Relaxed point defects in SnO (Pmn21)

Each is one defect in a periodic cell, named by the atoms that it adds and removes. Nearby atoms may have rearranged, and its site needn't be the most stable one. Unless it was free, the lattice is the bulk crystal's, which may come from another functional.

P in place of one O atom (O23PSn24, charge -1), loosely relaxed in r2SCAN+rVV10:
48
Lattice="0 5.7569 -8.0022 0 5.7569 8.0022 9.9098 0 0" pbc="T T T"
O 9.904 5.13 -7.02
O 3.273 5.174 -7.037
O 6.609 5.174 -7.037
Sn 8.239 4.45 -5.884
Sn 1.648 4.451 -5.877
Sn 4.939 4.506 -5.873
O 4.943 6.497 -5.167
O 1.645 6.409 -5.052
O 8.25 6.409 -5.071
Sn 3.306 7.134 -3.899
Sn 6.584 7.136 -3.931
Sn 9.896 7.083 -3.915
O 3.39 5.116 -3.244
O 6.541 5.128 -3.243
O 9.908 5.092 -3.162
Sn 1.682 4.399 -2.032
Sn 4.962 4.423 -2.02
Sn 8.226 4.406 -2.027
O 1.782 6.445 -1.393
O 8.15 6.444 -1.364
O 4.958 6.397 -1.187
Sn 0.013 7.175 -0.285
Sn 9.903 1.279 0.049
Sn 3.303 7.063 -0.031
Sn 6.617 7.067 -0.03
Sn 3.264 1.343 0.086
Sn 6.621 1.344 0.089
P 0.027 4.749 0.455
O 3.358 5.136 0.835
O 6.564 5.128 0.805
Sn 4.968 4.437 2.015
Sn 1.841 4.341 2.141
Sn 8.093 4.342 2.105
O 1.693 6.34 2.919
O 8.228 6.335 2.89
O 4.963 6.379 2.878
Sn 9.908 7.048 3.979
Sn 3.322 7.109 4.031
Sn 6.602 7.106 4.017
O 9.903 5.134 4.907
O 3.349 5.199 4.942
O 6.562 5.202 4.943
Sn 1.671 4.421 6.015
Sn 8.231 4.424 6.021
Sn 4.955 4.475 6.105
O 1.646 6.328 6.922
O 8.244 6.328 6.935
O 4.944 6.407 6.994

P in place of one O atom (O23PSn24, charge +1), loosely relaxed in r2SCAN+rVV10:
48
Lattice="0 5.7569 -8.0022 0 5.7569 8.0022 9.9098 0 0" pbc="T T T"
O 3.265 5.204 -7.071
O 9.877 5.188 -7.059
O 6.554 5.286 -7.003
Sn 1.627 4.512 -5.933
Sn 4.911 4.545 -5.877
Sn 8.194 4.543 -5.874
O 1.579 6.405 -5.018
O 4.792 6.447 -4.96
O 8.193 6.471 -4.995
Sn 6.495 7.162 -3.856
Sn 9.853 7.015 -3.826
Sn 3.173 7.131 -3.769
O 9.786 5.036 -3.145
O 6.439 5.241 -3.018
O 3.062 5.244 -2.78
Sn 1.503 3.842 -2.452
Sn 8.115 4.476 -1.897
Sn 4.806 4.518 -1.797
O 8.164 6.537 -1.175
O 4.848 6.461 -0.966
Sn 9.601 7.863 -0.428
O 1.122 6.228 -0.312
Sn 0.007 1.321 0.024
Sn 3.305 1.357 0.036
Sn 6.613 1.397 0.002
P 0.584 4.683 -0.005
Sn 6.53 7.087 0.113
Sn 3.19 6.956 0.369
O 6.679 5.052 0.706
O 3.521 4.964 0.914
Sn 8.399 4.336 1.78
Sn 5.192 4.317 2.042
Sn 1.981 4.101 2.112
O 8.402 6.296 2.586
O 1.845 6.218 2.72
O 5.115 6.337 2.739
Sn 0.135 7.022 3.701
Sn 6.777 7.113 3.827
Sn 3.451 7.02 3.925
O 0.08 5.187 4.784
O 6.66 5.239 4.837
O 3.391 5.141 4.882
Sn 8.308 4.541 5.895
Sn 1.702 4.487 5.981
Sn 5.041 4.476 6.057
O 1.66 6.395 6.873
O 4.96 6.419 6.902
O 8.278 6.389 6.888

P in place of one O atom (O23PSn24, charge +3), loosely relaxed in r2SCAN+rVV10:
48
Lattice="0 5.7569 -8.0022 0 5.7569 8.0022 9.9098 0 0" pbc="T T T"
O 3.275 5.116 -7.063
O 9.858 5.109 -7.065
Sn 1.615 4.402 -5.945
Sn 4.953 4.383 -5.926
Sn 8.203 4.39 -5.91
O 5.002 6.339 -5.114
O 1.665 6.36 -5.137
O 8.257 6.365 -5.123
Sn 0.004 7.088 -4.047
Sn 3.346 7.093 -4.019
Sn 6.626 7.068 -3.924
O 0.079 5.106 -3.156
O 3.387 5.098 -3.159
O 6.719 5.106 -3.078
Sn 1.734 4.662 -2.037
Sn 5.056 4.428 -1.93
Sn 8.344 4.432 -1.924
O 1.854 6.631 -1.405
O 5.143 6.397 -1.123
O 8.469 6.355 -1.068
Sn 0.173 7.593 -0.489
Sn 3.247 1.146 -0.046
Sn 3.494 7.065 0.002
Sn 9.811 1.23 0.065
Sn 6.51 1.27 0.096
Sn 6.792 7.048 0.127
O 3.554 5.006 0.671
Sn 1.935 3.699 0.77
O 6.58 10.825 0.883
O 6.726 5.149 1.047
P 0.487 5.76 1.445
Sn 5.029 4.395 2.08
Sn 8.247 4.525 2.422
O 1.191 6.417 2.73
O 4.849 6.357 2.884
O 8.094 6.536 3.189
Sn 3.144 7.04 3.889
Sn 6.364 7.124 4.202
Sn 9.694 7.181 4.346
O 3.129 5.139 4.798
O 6.466 5.114 4.932
O 9.76 5.137 4.94
Sn 1.532 4.397 5.927
Sn 4.796 4.337 5.957
Sn 8.099 4.395 6.085
O 1.561 6.278 6.932
O 4.862 6.302 6.865
O 8.182 6.346 6.922

P in place of one O atom (O23PSn24, atomic moments summing to 0.7 μB), relaxed in r2SCAN+rVV10:
48
Lattice="0 5.7569 -8.0022 0 5.7569 8.0022 9.9098 0 0" pbc="T T T"
O 3.269 5.211 -7.073
O 6.61 5.217 -7.071
O 9.9 5.142 -7.043
Sn 1.659 4.473 -5.894
Sn 4.937 4.536 -5.918
Sn 8.221 4.482 -5.895
O 4.941 6.54 -5.204
O 1.638 6.445 -5.097
O 8.259 6.457 -5.117
Sn 6.582 7.171 -3.959
Sn 9.899 7.096 -3.922
Sn 3.307 7.166 -3.931
O 3.383 5.134 -3.293
O 6.561 5.148 -3.302
O 0.001 5.082 -3.216
Sn 1.707 4.358 -2.134
Sn 4.971 4.42 -2.087
Sn 8.209 4.361 -2.127
O 1.728 6.352 -1.342
O 8.213 6.354 -1.325
O 4.963 6.354 -1.196
O 4.943 0.743 -0.976
Sn 0.02 6.889 -0.16
Sn 6.626 7.033 -0.05
Sn 3.306 7.03 -0.049
Sn 9.904 1.315 0.145
Sn 3.272 1.414 0.133
Sn 6.614 1.418 0.131
P 0.02 4.315 0.451
O 3.34 5.112 0.841
O 6.58 5.102 0.81
Sn 4.966 4.412 1.998
Sn 1.901 4.264 2.207
Sn 8.027 4.271 2.178
O 8.259 6.285 2.842
O 1.651 6.285 2.86
O 4.966 6.341 2.884
Sn 9.905 7.044 3.942
Sn 3.296 7.116 3.952
Sn 6.621 7.115 3.957
O 9.901 5.197 4.966
O 3.3 5.286 5.015
O 6.605 5.289 5.027
Sn 1.65 4.508 6.106
Sn 8.249 4.51 6.116
Sn 4.949 4.561 6.144
O 1.61 6.464 6.98
O 8.283 6.466 6.991

P in place of one O atom (O23PSn24, charge +2, atomic moments summing to 0.7 μB), loosely relaxed in r2SCAN+rVV10:
48
Lattice="0 5.7569 -8.0022 0 5.7569 8.0022 9.9098 0 0" pbc="T T T"
Sn 1.619 4.383 -5.959
Sn 4.951 4.362 -5.939
Sn 8.22 4.374 -5.915
O 1.659 6.339 -5.145
O 4.988 6.308 -5.111
O 8.268 6.343 -5.116
Sn 0.01 7.074 -4.038
Sn 3.333 7.067 -4.02
Sn 6.621 7.055 -3.946
O 0.078 5.117 -3.114
O 3.363 5.091 -3.126
O 6.704 5.113 -3.073
Sn 1.721 4.637 -1.964
Sn 5.044 4.438 -1.912
Sn 8.33 4.44 -1.908
O 1.842 6.622 -1.367
O 5.13 6.413 -1.112
O 8.44 6.364 -1.057
Sn 0.15 7.616 -0.466
Sn 3.283 1.137 -0.061
Sn 9.826 1.207 0.036
Sn 3.473 7.084 0.011
Sn 6.528 1.245 0.068
Sn 6.781 7.063 0.13
O 3.539 5.051 0.707
O 3.282 10.825 0.911
O 6.593 10.811 0.894
O 9.858 10.832 0.906
Sn 1.928 3.721 0.957
O 6.725 5.169 1.051
P 0.454 5.823 1.448
Sn 5.029 4.423 2.085
Sn 8.257 4.562 2.432
O 1.19 6.457 2.753
O 4.862 6.396 2.863
O 8.091 6.576 3.21
Sn 3.145 7.068 3.869
Sn 6.354 7.133 4.222
Sn 9.707 7.196 4.362
O 3.161 5.165 4.751
O 6.461 5.098 4.866
O 9.77 5.139 4.902
Sn 4.803 4.326 5.916
Sn 1.559 4.385 5.874
Sn 8.104 4.379 6.027
O 4.91 6.245 6.844
O 1.578 6.258 6.9
O 8.175 6.323 6.874
